Relaxed point defects in TmVO4 (I41/a)

Each is one defect in a periodic cell, named by the atoms that it adds and removes. Nearby atoms may have rearranged, and its site needn't be the most stable one. Unless it was free, the lattice is the bulk crystal's, which may come from another functional.

O in place of one V atom (O41Tm10V9, charge -1, atomic moments summing to 1.8 μB), loosely relaxed in r2SCAN:
60
Lattice="7.4567 2.4856 -5.4953 -2.4856 7.4567 -5.4953 7.4567 2.4856 5.4953" pbc="T T T"
O 6.137 9.891 -8.392
O 8.253 9.851 -7.759
O 6.79 7.339 -7.7
Tm 5.067 8.654 -6.849
V 7.548 6.075 -6.727
O 6.079 5.438 -6.022
O 3.716 6.978 -5.964
O 8.794 7.139 -6.006
O 8.661 4.852 -5.38
O 3.696 4.467 -5.086
O 6.179 7.92 -5.006
O 1.177 7.95 -5.037
O 3.787 9.451 -5.008
O 8.757 9.483 -4.955
O 6.071 3.078 -4.882
Tm 4.899 6.208 -4.184
Tm 9.886 6.218 -4.205
V 2.47 8.713 -4.162
V 2.467 3.712 -4.136
O 7.052 3.775 -4.139
Tm 0.024 6.162 -4.112
V 7.459 8.707 -4.127
Tm 9.963 11.176 -4.068
O 6.471 4.805 -3.363
O 1.792 5.037 -3.276
O 3.271 2.455 -3.233
O 8.174 7.406 -3.238
O 3.226 7.461 -3.236
O 6.677 9.931 -3.182
O 11.74 10.003 -3.207
O 0.765 2.488 -2.392
O 4.214 5.022 -2.284
O 9.126 5.051 -2.31
O 5.697 7.388 -2.253
O 10.684 7.456 -2.309
O 9.184 9.973 -2.283
O 5.796 2.366 -2.249
V 5.03 3.713 -1.462
V 9.854 3.71 -1.473
Tm 2.431 1.283 -1.352
Tm 7.457 6.219 -1.395
Tm 12.38 6.216 -1.405
Tm 2.526 6.25 -1.371
V 4.989 8.721 -1.371
V 9.92 8.701 -1.388
O 11.165 4.443 -0.579
O 3.787 2.991 -0.507
O 6.282 4.471 -0.541
O 8.628 7.94 -0.525
O 8.726 2.98 -0.384
O 3.701 8.032 -0.449
O 6.225 9.468 -0.432
O 3.714 5.514 0.476
O 8.644 5.475 0.455
O 6.261 6.938 0.478
Tm 7.455 3.724 1.366
V 4.992 6.204 1.395
O 4.187 2.515 2.232
O 5.694 4.865 2.224
O 6.7 2.549 3.255

O in place of one V atom (O41Tm10V9, charge -3), loosely relaxed in r2SCAN:
60
Lattice="7.4567 2.4856 -5.4953 -2.4856 7.4567 -5.4953 7.4567 2.4856 5.4953" pbc="T T T"
O 6.163 9.907 -8.267
O 8.501 9.959 -7.866
O 6.819 7.312 -7.67
Tm 5.11 8.663 -6.866
V 7.612 6.001 -6.671
O 6.11 5.41 -6.021
O 3.74 6.963 -5.972
O 8.715 7.264 -5.944
O 3.634 4.492 -5.1
O 6.137 7.909 -4.972
O 1.21 7.973 -5.046
O 3.761 9.441 -4.99
O 5.856 3.052 -4.911
O 8.779 9.529 -4.936
Tm 9.885 6.232 -4.27
O 6.907 3.758 -4.174
Tm 4.919 6.174 -4.171
V 7.469 8.702 -4.169
V 2.434 3.704 -4.144
V 2.473 8.698 -4.107
Tm 9.986 11.174 -4.075
Tm -0.007 6.229 -3.964
O 3.285 2.457 -3.268
O 1.779 5.015 -3.255
O 8.17 7.413 -3.252
O 3.351 7.455 -3.257
O 6.292 4.681 -3.231
O 6.694 9.899 -3.171
O 11.757 10.003 -3.201
O 0.796 2.475 -2.434
O 9.078 5.045 -2.373
O 4.183 5.096 -2.258
O 10.659 7.45 -2.299
O 9.197 9.964 -2.26
O 5.786 2.303 -2.225
O 5.75 7.394 -2.209
V 9.736 3.591 -1.63
V 5.092 3.748 -1.548
Tm 2.468 1.316 -1.367
Tm 7.473 6.216 -1.388
Tm 12.325 6.152 -1.389
Tm 2.539 6.283 -1.365
V 5.023 8.732 -1.36
V 9.919 8.692 -1.357
O 11.07 4.421 -0.691
O 3.808 3.055 -0.599
O 6.295 4.466 -0.531
O 8.607 7.953 -0.497
O 3.74 8.027 -0.446
O 6.226 9.496 -0.406
O 8.756 2.933 -0.329
O 1.277 2.428 0.014
O 3.726 5.533 0.504
O 8.611 5.465 0.452
O 6.283 6.942 0.506
Tm 7.457 3.698 1.367
V 5.022 6.202 1.416
O 4.197 2.58 2.176
O 5.701 4.849 2.238
O 6.702 2.543 3.255

O in place of one V atom (O41Tm10V9, charge -5), loosely relaxed in r2SCAN:
60
Lattice="7.4567 2.4856 -5.4953 -2.4856 7.4567 -5.4953 7.4567 2.4856 5.4953" pbc="T T T"
O 6.121 9.905 -8.27
O 6.827 7.321 -7.615
Tm 5.149 8.614 -6.808
V 7.625 5.995 -6.666
O 6.114 5.348 -6.101
O 3.795 6.903 -6.014
O 8.774 7.241 -5.985
O 6.266 10.358 -5.818
O 8.72 4.907 -5.431
O 3.568 4.416 -5.202
O 1.291 7.988 -5.073
O 6.188 7.829 -4.921
O 3.841 9.356 -4.929
O 8.789 9.5 -4.936
Tm 9.944 6.239 -4.331
Tm 5.02 5.874 -4.193
O 5.952 3.795 -4.126
V 2.545 8.633 -4.07
V 7.477 8.703 -4.125
Tm 10.003 11.179 -4.123
V 2.489 3.747 -4.037
Tm -0.027 6.325 -4.027
O 1.642 5.098 -3.354
O 3.296 2.34 -3.33
O 3.423 7.328 -3.303
O 8.208 7.43 -3.227
O 6.749 9.956 -3.175
O 11.769 9.981 -3.217
O 6.2 5.232 -2.552
O 3.863 4.78 -2.534
O 0.863 2.513 -2.421
O 9.084 5.055 -2.351
O 10.668 7.449 -2.378
O 1.059 7.509 -2.448
O 9.244 9.991 -2.271
O 5.86 2.256 -2.101
O 5.815 7.695 -2.054
V 5.25 3.818 -1.673
V 9.708 3.591 -1.648
Tm 12.285 6.104 -1.472
Tm 2.548 6.242 -1.471
Tm 2.57 1.393 -1.358
V 9.948 8.694 -1.401
Tm 7.47 6.237 -1.279
V 4.988 8.878 -1.209
O 11.034 4.355 -0.751
O 3.858 3.114 -0.665
O 3.69 7.949 -0.476
O 8.622 8.032 -0.529
O 6.277 4.396 -0.338
O 6.253 9.653 -0.314
O 13.372 5.307 0.251
O 3.767 5.53 0.434
O 8.677 5.481 0.528
O 6.305 7 0.543
Tm 7.494 3.695 1.38
V 5.031 6.195 1.391
O 4.226 2.565 2.138
O 5.726 4.884 2.25
O 6.696 2.558 3.209

O in place of one V atom (O41Tm10V9, charge +2, atomic moments summing to 0.9 μB), loosely relaxed in r2SCAN:
60
Lattice="7.4567 2.4856 -5.4953 -2.4856 7.4567 -5.4953 7.4567 2.4856 5.4953" pbc="T T T"
O 5.868 10.092 -8.987
O 6.752 7.486 -7.776
O 8.164 9.9 -7.768
Tm 5.008 8.655 -6.889
V 7.435 6.176 -6.845
O 3.765 6.998 -6.008
O 6.209 5.372 -5.915
O 8.718 6.919 -5.941
O 3.842 4.451 -5.043
O 1.257 7.981 -5.046
O 6.136 7.96 -5.048
O 8.72 9.399 -5.014
O 8.765 4.387 -4.855
Tm 0.132 6.193 -4.154
Tm 4.909 6.299 -4.223
V 2.542 3.721 -4.149
O 7.842 3.688 -4.147
Tm 9.919 6.275 -4.07
V 2.48 8.737 -4.111
V 7.42 8.675 -4.131
Tm 9.826 11.098 -4.017
O 3.26 2.463 -3.209
O 1.897 5.011 -3.182
O 3.208 7.445 -3.225
O 8.084 7.359 -3.221
O 6.714 9.966 -3.24
O 11.682 9.996 -3.223
O 5.922 4.947 -2.799
O 4.516 4.977 -2.295
O 9.075 5.065 -2.262
O 10.681 7.436 -2.304
O 9.132 9.916 -2.262
O 5.776 2.338 -2.233
O 0.77 2.438 -2.225
O 5.625 7.497 -2.222
Tm 2.546 1.295 -1.38
V 9.876 3.77 -1.422
Tm 2.378 6.229 -1.365
Tm 12.411 6.186 -1.408
V 9.952 8.688 -1.373
V 5.083 8.89 -1.41
Tm 7.39 6.25 -1.324
V 5.157 3.586 -1.245
O 6.428 9.509 -0.573
O 8.618 2.991 -0.532
O 3.682 3.074 -0.502
O 3.623 8.217 -0.453
O 11.09 4.48 -0.445
O 8.729 7.913 -0.44
O 6.266 4.528 -0.328
O 13.669 4.656 0.049
O 6.155 2.082 0.391
O 3.695 5.596 0.413
O 8.651 5.516 0.526
O 6.23 7.068 0.469
Tm 7.489 3.77 1.376
V 4.989 6.248 1.367
O 4.158 2.519 2.298
O 5.716 4.979 2.292
O 6.73 2.556 3.095

O in place of one V atom (O41Tm10V9, charge +4, atomic moments summing to 0.9 μB), loosely relaxed in r2SCAN:
60
Lattice="7.4567 2.4856 -5.4953 -2.4856 7.4567 -5.4953 7.4567 2.4856 5.4953" pbc="T T T"
O 5.847 10.037 -8.927
O 6.805 7.494 -7.784
O 8.14 9.914 -7.779
Tm 5.063 8.632 -6.921
V 7.43 6.164 -6.844
O 6.156 5.416 -5.95
O 3.722 7.079 -5.993
O 8.697 6.866 -5.887
O 3.856 4.468 -5.061
O 1.193 8.016 -5.008
O 6.117 7.975 -5.041
O 8.682 9.418 -5.003
O 8.462 4.27 -4.792
Tm 4.848 6.336 -4.257
V 2.579 3.722 -4.155
O 7.695 3.508 -4.101
Tm 0.163 6.158 -4.148
Tm 9.922 6.34 -4.05
V 2.415 8.732 -4.069
V 7.398 8.679 -4.112
Tm 9.837 11.101 -4.015
O 3.282 2.466 -3.21
O 1.972 5.005 -3.16
O 8.089 7.391 -3.194
O 3.169 7.468 -3.183
O 6.657 9.938 -3.189
O 11.699 9.994 -3.229
O 6.098 5.004 -2.959
O 4.892 4.761 -2.468
O 9.073 5.051 -2.328
O 10.697 7.472 -2.312
O 9.125 9.933 -2.27
O 0.764 2.408 -2.203
O 5.818 2.354 -2.236
O 5.605 7.445 -2.225
V 5.115 8.899 -1.498
Tm 2.545 1.284 -1.417
V 9.866 3.781 -1.422
Tm 12.408 6.216 -1.427
V 9.957 8.719 -1.383
Tm 2.299 6.209 -1.323
Tm 7.46 6.281 -1.295
V 5.27 3.309 -0.943
O 6.41 9.523 -0.566
O 8.603 3.006 -0.536
O 3.636 3.072 -0.477
O 11.097 4.487 -0.459
O 6.279 4.581 -0.382
O 8.754 7.942 -0.431
O 3.703 8.323 -0.406
O 13.669 4.741 0.056
O 6.079 2.166 0.359
O 3.698 5.631 0.354
O 8.675 5.534 0.516
O 6.258 7.078 0.475
V 4.998 6.259 1.335
Tm 7.498 3.818 1.374
O 4.128 2.531 2.302
O 5.709 4.978 2.256
O 6.684 2.53 3.039

O in place of one V atom (O41Tm10V9, charge -2, atomic moments summing to 0.9 μB), loosely relaxed in r2SCAN:
60
Lattice="7.4567 2.4856 -5.4953 -2.4856 7.4567 -5.4953 7.4567 2.4856 5.4953" pbc="T T T"
O 6.081 9.895 -8.335
O 8.425 9.895 -7.776
O 6.794 7.314 -7.677
Tm 5.099 8.688 -6.893
V 7.582 6.031 -6.695
O 6.081 5.409 -6.026
O 3.72 6.978 -5.968
O 8.752 7.212 -5.983
O 8.696 4.873 -5.431
O 3.69 4.468 -5.093
O 6.159 7.909 -4.996
O 1.184 7.967 -5.024
O 3.769 9.466 -5.017
O 8.769 9.501 -4.936
O 6.055 3.085 -4.842
O 7.035 3.769 -4.158
Tm 4.903 6.2 -4.199
Tm 9.865 6.207 -4.246
V 2.455 3.712 -4.144
V 2.481 8.707 -4.144
V 7.456 8.704 -4.147
Tm 9.939 11.169 -4.074
Tm -0.035 6.24 -3.978
O 6.497 4.764 -3.381
O 3.256 2.447 -3.25
O 1.794 5.023 -3.266
O 3.308 7.465 -3.255
O 8.163 7.406 -3.245
O 6.67 9.9 -3.17
O 11.719 9.998 -3.21
O 0.773 2.479 -2.413
O 4.236 5.013 -2.308
O 9.109 5.038 -2.338
O 10.663 7.457 -2.309
O 9.176 9.983 -2.269
O 5.749 2.363 -2.25
O 5.718 7.362 -2.222
V 9.804 3.625 -1.559
V 5.033 3.715 -1.456
Tm 7.491 6.238 -1.369
Tm 12.33 6.188 -1.426
Tm 2.554 6.252 -1.373
V 5.001 8.716 -1.372
V 9.915 8.709 -1.379
Tm 2.422 1.293 -1.344
O 11.114 4.443 -0.624
O 6.307 4.479 -0.559
O 3.779 3.012 -0.519
O 8.628 7.965 -0.5
O 3.708 8.046 -0.444
O 6.207 9.473 -0.417
O 8.762 2.947 -0.343
O 3.733 5.514 0.467
O 8.627 5.475 0.457
O 6.266 6.95 0.506
Tm 7.455 3.718 1.361
V 4.999 6.206 1.403
O 4.194 2.537 2.206
O 5.692 4.853 2.22
O 6.695 2.55 3.265

O in place of one V atom (O41Tm10V9, charge -4, atomic moments summing to 0.9 μB), loosely relaxed in r2SCAN:
60
Lattice="7.4567 2.4856 -5.4953 -2.4856 7.4567 -5.4953 7.4567 2.4856 5.4953" pbc="T T T"
O 6.139 9.932 -8.294
O 6.817 7.307 -7.625
Tm 5.149 8.641 -6.84
V 7.613 5.999 -6.651
O 6.125 5.372 -5.996
O 3.789 6.944 -5.989
O 8.772 7.228 -5.97
O 8.731 4.878 -5.417
O 6.119 2.895 -5.173
O 3.509 4.48 -5.208
O 1.25 7.988 -5.056
O 3.828 9.401 -4.969
O 6.202 7.877 -4.95
O 8.804 9.522 -4.93
Tm 9.933 6.222 -4.304
O 5.468 3.64 -4.247
V 2.414 3.718 -4.127
Tm 5.07 6.026 -4.074
V 2.537 8.664 -4.107
V 7.499 8.709 -4.134
Tm 9.981 11.213 -4.103
Tm -0.022 6.285 -4.009
O 3.231 2.388 -3.317
O 1.69 5.035 -3.299
O 3.385 7.385 -3.292
O 8.213 7.419 -3.249
O 11.774 10.023 -3.231
O 6.718 9.909 -3.148
O 6.441 4.987 -2.751
O 0.808 2.477 -2.396
O 4.048 4.955 -2.384
O 1.053 7.476 -2.391
O 10.682 7.478 -2.355
O 9.186 5.067 -2.339
O 9.248 10.002 -2.27
O 5.862 2.314 -2.153
O 5.764 7.473 -2.201
V 9.767 3.598 -1.625
V 5.233 3.82 -1.575
Tm 12.289 6.154 -1.47
Tm 2.531 1.364 -1.356
Tm 2.559 6.247 -1.418
Tm 7.463 6.19 -1.365
V 9.95 8.709 -1.37
V 5.03 8.759 -1.348
O 11.119 4.394 -0.682
O 3.86 3.091 -0.648
O 3.747 7.991 -0.476
O 8.609 8.017 -0.535
O 6.236 9.538 -0.404
O 8.766 2.935 -0.331
O 6.24 4.477 -0.323
O 3.75 5.543 0.471
O 8.606 5.463 0.471
O 6.291 6.991 0.516
Tm 7.48 3.692 1.396
V 5.03 6.212 1.401
O 4.241 2.573 2.15
O 5.725 4.895 2.274
O 6.686 2.53 3.223

Tm in place of one O atom (O39Tm11V10, charge +1), loosely relaxed in r2SCAN:
60
Lattice="7.4567 2.4856 -5.4953 -2.4856 7.4567 -5.4953 7.4567 2.4856 5.4953" pbc="T T T"
O 5.838 9.914 -8.696
O 6.58 7.464 -7.788
O 8.204 9.758 -7.664
V 7.496 6.245 -6.943
Tm 4.928 8.681 -6.894
O 8.839 6.942 -5.913
O 3.674 7.022 -5.886
O 6.266 5.629 -5.738
O 3.671 4.469 -5.053
O 6.303 8.121 -5.08
O 6.175 2.931 -5.016
O 1.142 7.864 -4.955
O 3.817 9.435 -4.952
O 8.708 4.617 -4.889
O 8.861 9.375 -4.876
V 7.151 9.651 -4.948
Tm 10.465 6.077 -4.153
Tm 7.595 6.638 -4.15
V 2.539 8.564 -4.177
V 2.462 3.657 -4.069
V 7.458 3.655 -4.081
Tm -0.012 6.146 -4.085
Tm 4.714 6.106 -4.088
Tm 9.942 11.202 -4.122
O 6.685 10.212 -3.401
O 6.617 4.955 -3.17
O 11.603 10.021 -3.208
O 3.293 2.479 -3.126
O 1.66 4.895 -3.149
O 3.279 7.373 -3.125
O 5.818 2.448 -2.352
O 9.091 5.397 -2.396
O 6.074 7.39 -2.412
O 10.541 7.548 -2.381
O 4.145 4.984 -2.253
O 0.686 2.332 -2.169
O 9.104 9.965 -2.214
V 10.143 3.914 -1.789
V 4.982 3.676 -1.463
V 5.066 8.608 -1.477
Tm 2.44 1.214 -1.341
Tm 2.5 6.199 -1.312
V 9.852 8.708 -1.325
Tm 12.465 6.14 -1.219
Tm 7.404 6.006 -1.105
O 8.654 3.098 -0.619
O 3.833 2.806 -0.478
O 3.841 7.883 -0.52
O 8.578 7.854 -0.507
O 6.235 9.427 -0.498
O 6.152 4.39 -0.397
O 11.159 4.498 -0.41
O 3.76 5.467 0.48
O 8.6 5.367 0.63
O 6.23 6.89 0.586
Tm 7.27 3.774 1.497
V 4.92 6.224 1.492
O 5.545 4.843 2.397
O 4.142 2.211 2.527
O 6.717 2.459 3.248

Tm in place of one O atom (O39Tm11V10, charge +3, atomic moments summing to 1.9 μB), loosely relaxed in r2SCAN:
60
Lattice="7.4567 2.4856 -5.4953 -2.4856 7.4567 -5.4953 7.4567 2.4856 5.4953" pbc="T T T"
O 5.826 9.959 -8.671
O 6.582 7.542 -7.757
O 8.275 9.793 -7.727
V 7.499 6.268 -6.976
Tm 4.886 8.644 -6.895
O 3.725 6.898 -6.01
O 8.843 6.949 -5.874
O 6.318 5.641 -5.691
O 3.659 4.407 -5.094
O 6.225 2.945 -4.983
O 6.235 8.123 -5.005
O 8.749 4.597 -4.879
O 1.243 7.892 -4.94
O 3.729 9.385 -4.944
V 7.097 9.618 -4.877
O 8.78 9.332 -4.847
Tm 4.716 6.038 -4.172
Tm 10.484 6.108 -4.166
V 2.44 3.64 -4.09
V 7.491 3.69 -4.074
Tm 0.002 6.152 -4.07
Tm 7.606 6.716 -4.145
Tm 9.915 11.195 -4.114
V 2.54 8.556 -4.048
O 6.648 10.219 -3.382
O 6.697 4.992 -3.158
O 11.591 10.032 -3.232
O 3.256 2.478 -3.146
O 1.678 4.875 -3.143
O 3.329 7.331 -3.147
O 10.239 7.633 -2.588
O 5.793 2.474 -2.353
O 9.144 5.347 -2.375
O 6.101 7.409 -2.383
O 4.203 4.963 -2.286
O 0.652 2.311 -2.183
O 9.068 10.064 -2.196
V 10.126 3.904 -1.771
V 4.986 3.681 -1.439
V 5.1 8.596 -1.449
V 9.784 8.744 -1.383
Tm 2.41 1.253 -1.338
Tm 2.515 6.164 -1.321
Tm 12.516 6.104 -1.199
Tm 7.43 6.032 -1.089
O 8.708 3.049 -0.602
O 3.797 2.845 -0.513
O 3.866 7.869 -0.517
O 8.571 7.887 -0.477
O 6.233 9.436 -0.459
O 6.185 4.369 -0.409
O 11.238 4.424 -0.428
O 3.799 5.465 0.419
O 8.601 5.326 0.614
O 6.26 6.862 0.624
Tm 7.214 3.794 1.528
V 4.904 6.239 1.474
O 5.451 4.854 2.429
O 4.205 2.295 2.511
O 6.734 2.413 3.243

Tm in place of one O atom (O39Tm11V10, charge +5), loosely relaxed in r2SCAN:
60
Lattice="7.4567 2.4856 -5.4953 -2.4856 7.4567 -5.4953 7.4567 2.4856 5.4953" pbc="T T T"
O 5.809 9.952 -8.662
O 6.617 7.501 -7.752
O 8.3 9.825 -7.766
V 7.447 6.279 -6.884
Tm 4.843 8.597 -6.915
O 3.723 6.749 -6.152
O 8.727 6.969 -5.891
O 6.281 5.56 -5.83
O 3.697 4.363 -5.107
O 6.221 8.066 -4.978
O 3.75 9.36 -4.963
O 6.26 2.999 -4.919
O 8.812 4.603 -4.893
O 1.278 7.919 -4.922
O 8.702 9.342 -4.846
V 7.03 9.608 -4.846
Tm 4.782 6.031 -4.194
V 2.455 3.669 -4.086
Tm 10.577 6.039 -4.133
Tm 0.009 6.174 -4.085
Tm 9.951 11.199 -4.058
V 7.556 3.745 -4.049
V 2.577 8.538 -4.025
Tm 7.783 6.993 -3.912
O 6.592 10.261 -3.374
O 3.252 2.476 -3.161
O 1.717 4.927 -3.156
O 6.819 5.141 -3.187
O 3.392 7.31 -3.155
O 11.546 9.931 -3.215
O 9.647 7.594 -2.839
O 5.808 2.467 -2.343
O 4.259 4.963 -2.328
O 9.274 5.149 -2.321
O 6.156 7.474 -2.319
O 0.59 2.455 -2.248
O 9.036 10.114 -2.156
V 10.204 3.856 -1.644
V 4.986 3.677 -1.45
V 9.706 8.717 -1.468
Tm 2.559 6.15 -1.372
V 5.12 8.625 -1.405
Tm 2.374 1.302 -1.341
Tm 12.609 6.108 -1.171
Tm 7.45 6.014 -1.057
O 8.759 3.038 -0.651
O 3.765 2.871 -0.548
O 3.873 7.879 -0.478
O 6.181 4.373 -0.41
O 11.247 4.383 -0.415
O 8.583 7.909 -0.444
O 6.252 9.459 -0.42
O 3.729 5.435 0.368
O 8.633 5.314 0.611
O 6.284 6.831 0.645
V 4.863 6.215 1.384
Tm 7.156 3.831 1.521
O 5.248 4.787 2.373
O 4.269 2.244 2.592
O 6.778 2.46 3.276

Tm in place of one O atom (O39Tm11V10, charge +4, atomic moments summing to 0.9 μB), loosely relaxed in r2SCAN:
60
Lattice="7.4567 2.4856 -5.4953 -2.4856 7.4567 -5.4953 7.4567 2.4856 5.4953" pbc="T T T"
O 5.748 9.809 -8.792
O 6.694 7.403 -7.696
O 8.203 9.753 -7.745
Tm 4.919 8.621 -6.958
V 7.446 6.244 -6.671
O 3.825 6.878 -5.992
O 6.166 5.48 -5.827
O 8.649 6.967 -5.566
O 6.419 8.286 -5.177
V 7.093 9.873 -5.199
O 3.652 4.489 -5.075
O 1.409 7.655 -5.051
O 6.193 2.96 -5.008
O 8.816 4.367 -4.995
O 3.799 9.337 -4.931
O 8.814 9.485 -4.947
Tm 10.207 6.012 -4.216
V 2.468 3.673 -4.073
V 7.504 3.673 -4.111
Tm -0.015 6.047 -4.114
V 2.583 8.497 -4.094
Tm 9.991 11.234 -4.125
Tm 4.979 6.08 -4.046
O 6.689 10.219 -3.531
Tm 7.975 8.177 -3.337
O 3.296 2.484 -3.152
O 6.773 4.938 -3.161
O 11.585 9.958 -3.229
O 1.745 4.926 -3.136
O 3.403 7.349 -3.103
O 10.126 7.651 -2.546
O 9.207 5.298 -2.367
O 6.1 7.428 -2.431
O 5.763 2.402 -2.293
O 4.26 4.957 -2.247
O 8.95 9.857 -2.233
O 0.659 2.486 -2.122
V 10.199 3.909 -1.813
V 5.037 8.592 -1.463
Tm 2.396 1.244 -1.391
V 4.94 3.615 -1.398
Tm 2.514 6.142 -1.339
Tm 12.457 6.163 -1.203
V 9.835 8.71 -1.201
Tm 7.421 5.821 -1.145
O 8.558 3.216 -0.865
O 8.503 7.756 -0.559
O 6.277 9.339 -0.561
O 3.736 2.769 -0.486
O 11.172 4.462 -0.452
O 3.849 7.849 -0.491
O 6.107 4.291 -0.332
O 3.674 5.385 0.423
O 6.226 6.768 0.593
O 8.612 5.325 0.664
V 4.844 6.161 1.417
Tm 7.181 3.839 1.593
O 4.153 2.201 2.421
O 5.39 4.835 2.424
O 6.724 2.476 3.286

Tm in place of one V atom (O40Tm11V9, charge -1, atomic moments summing to 0.9 μB), loosely relaxed in r2SCAN:
60
Lattice="7.4567 2.4856 -5.4953 -2.4856 7.4567 -5.4953 7.4567 2.4856 5.4953" pbc="T T T"
O 5.949 9.693 -8.529
O 8.316 9.861 -7.754
O 6.71 7.285 -7.692
Tm 5.019 8.667 -6.895
V 7.513 6.1 -6.757
O 3.772 6.926 -5.978
O 8.786 7.025 -5.994
O 6.247 5.274 -5.855
O 3.764 4.459 -5.025
O 1.233 7.943 -5.024
O 6.196 7.891 -5.011
O 3.803 9.433 -5.032
O 8.716 9.43 -5.007
Tm 9.993 6.262 -4.174
V 2.468 3.715 -4.147
Tm 7.487 3.735 -4.097
Tm 0.031 6.193 -4.059
Tm 4.948 6.22 -4.07
V 2.507 8.71 -4.147
V 7.434 8.699 -4.107
Tm 9.853 11.118 -4.104
O 3.239 2.452 -3.239
O 1.742 4.982 -3.241
O 3.251 7.457 -3.228
O 8.219 7.455 -3.214
O 11.652 9.941 -3.204
O 6.715 9.99 -3.208
O 6.481 5.2 -3.035
O 5.841 2.534 -2.421
O 9.061 4.92 -2.417
O 0.764 2.439 -2.301
O 4.114 5.062 -2.254
O 10.655 7.398 -2.263
O 5.715 7.595 -2.21
O 9.202 10.001 -2.24
V 9.835 3.639 -1.501
V 5.079 3.823 -1.503
Tm 2.54 1.315 -1.355
Tm 2.489 6.231 -1.368
Tm 7.418 6.232 -1.402
Tm 12.344 6.172 -1.406
V 9.938 8.697 -1.37
V 4.953 8.816 -1.306
O 3.901 3.008 -0.559
O 11.013 4.462 -0.564
O 3.652 7.996 -0.455
O 8.656 7.971 -0.481
O 8.661 2.945 -0.437
O 6.255 4.511 -0.44
O 6.173 9.616 -0.363
O 1.504 2.222 0.305
O 13.395 5.215 0.3
O 3.711 5.518 0.47
O 8.631 5.478 0.463
O 6.23 7.017 0.483
Tm 7.457 3.732 1.359
V 4.99 6.218 1.391
O 4.209 2.52 2.24
O 5.7 4.909 2.268
O 6.691 2.554 3.202

V in place of one O atom (O39Tm10V11, charge +1, atomic moments summing to 1.6 μB), loosely relaxed in r2SCAN:
60
Lattice="7.4567 2.4856 -5.4953 -2.4856 7.4567 -5.4953 7.4567 2.4856 5.4953" pbc="T T T"
O 5.813 9.934 -8.571
O 6.627 7.612 -7.823
O 8.265 9.932 -7.716
Tm 4.961 8.635 -6.848
O 8.733 7.011 -6.063
O 6.171 5.459 -6.04
O 3.678 6.948 -5.947
O 6.358 10.182 -5.761
O 6.079 3.019 -4.965
O 3.638 4.459 -5.034
O 6.15 7.745 -4.961
O 1.193 7.963 -4.958
O 3.785 9.403 -4.989
O 8.681 4.706 -4.925
O 8.931 9.433 -4.948
V 7.462 6.371 -4.823
V 7.339 9.085 -4.39
V 2.428 3.645 -4.104
Tm 4.744 6.168 -4.095
Tm 10.197 6.154 -4.117
Tm -0.032 6.252 -4.088
V 2.499 8.681 -4.089
Tm 9.979 11.222 -4.107
V 7.409 3.665 -4.009
O 6.715 5.31 -3.342
O 3.275 2.44 -3.209
O 1.647 4.903 -3.193
O 3.204 7.398 -3.166
O 11.63 9.977 -3.194
O 6.647 9.951 -3.097
O 0.838 2.322 -2.332
O 5.801 2.534 -2.304
O 10.599 7.427 -2.327
O 9.154 9.989 -2.253
O 4.219 4.984 -2.249
O 9.162 4.97 -2.215
O 5.755 7.462 -2.21
V -0.023 3.708 -1.703
V 4.994 3.723 -1.357
V 9.88 8.697 -1.387
Tm 2.455 1.248 -1.32
V 9.945 3.706 -1.341
Tm 2.528 6.22 -1.32
Tm 7.396 6.174 -1.311
Tm 12.445 6.236 -1.308
V 4.997 8.733 -1.326
O 8.566 7.946 -0.553
O 3.763 2.914 -0.457
O 6.303 4.437 -0.471
O 11.202 4.461 -0.47
O 3.736 7.957 -0.434
O 6.19 9.553 -0.354
O 3.822 5.418 0.466
O 8.655 5.353 0.452
O 6.252 6.982 0.496
Tm 7.424 3.694 1.44
V 4.993 6.258 1.417
O 4.292 2.517 2.329
O 5.804 5.03 2.359
O 6.673 2.514 3.267

V in place of one O atom (O39Tm10V11, charge +3, atomic moments summing to 1.8 μB), loosely relaxed in r2SCAN:
60
Lattice="7.4567 2.4856 -5.4953 -2.4856 7.4567 -5.4953 7.4567 2.4856 5.4953" pbc="T T T"
O 5.745 9.982 -8.625
O 6.62 7.664 -7.798
O 8.226 9.96 -7.714
Tm 4.894 8.621 -6.852
O 6.195 5.482 -6.059
O 8.738 7.011 -6.058
O 3.704 6.923 -5.93
O 6.31 10.189 -5.821
O 3.654 4.445 -5.016
O 8.666 4.674 -4.955
O 3.798 9.381 -4.978
O 6.148 3.036 -4.948
V 7.452 6.337 -4.926
O 6.204 7.727 -4.872
O 1.195 7.974 -4.95
O 8.894 9.394 -4.907
V 7.241 9.216 -4.502
V 2.433 3.63 -4.099
V 7.458 3.696 -4.075
Tm 10.265 6.118 -4.118
Tm -0.009 6.242 -4.098
Tm 4.726 6.166 -4.06
V 2.512 8.663 -4.082
Tm 9.972 11.199 -4.085
O 6.778 5.261 -3.368
O 3.282 2.431 -3.206
O 1.62 4.868 -3.174
O 11.623 9.983 -3.189
O 3.197 7.388 -3.143
O 6.644 9.988 -3.141
O 0.839 2.329 -2.341
O 5.791 2.526 -2.31
O 9.189 5.004 -2.259
O 10.545 7.42 -2.34
O 4.227 4.982 -2.243
O 5.789 7.457 -2.191
O 9.165 9.973 -2.226
V 0.01 3.746 -1.764
Tm 2.48 1.226 -1.35
V 4.982 3.712 -1.359
V 9.879 8.685 -1.355
V 9.963 3.765 -1.347
Tm 2.532 6.227 -1.312
Tm 12.44 6.253 -1.315
V 5.003 8.714 -1.305
Tm 7.393 6.157 -1.241
O 3.754 2.898 -0.464
O 6.279 4.425 -0.459
O 11.238 4.467 -0.468
O 8.564 7.931 -0.519
O 3.738 7.949 -0.406
O 6.18 9.569 -0.33
O 8.683 5.307 0.439
O 3.8 5.408 0.469
O 6.256 6.977 0.518
V 4.968 6.268 1.41
Tm 7.357 3.721 1.455
O 4.331 2.524 2.335
O 5.771 5.052 2.376
O 6.692 2.51 3.303
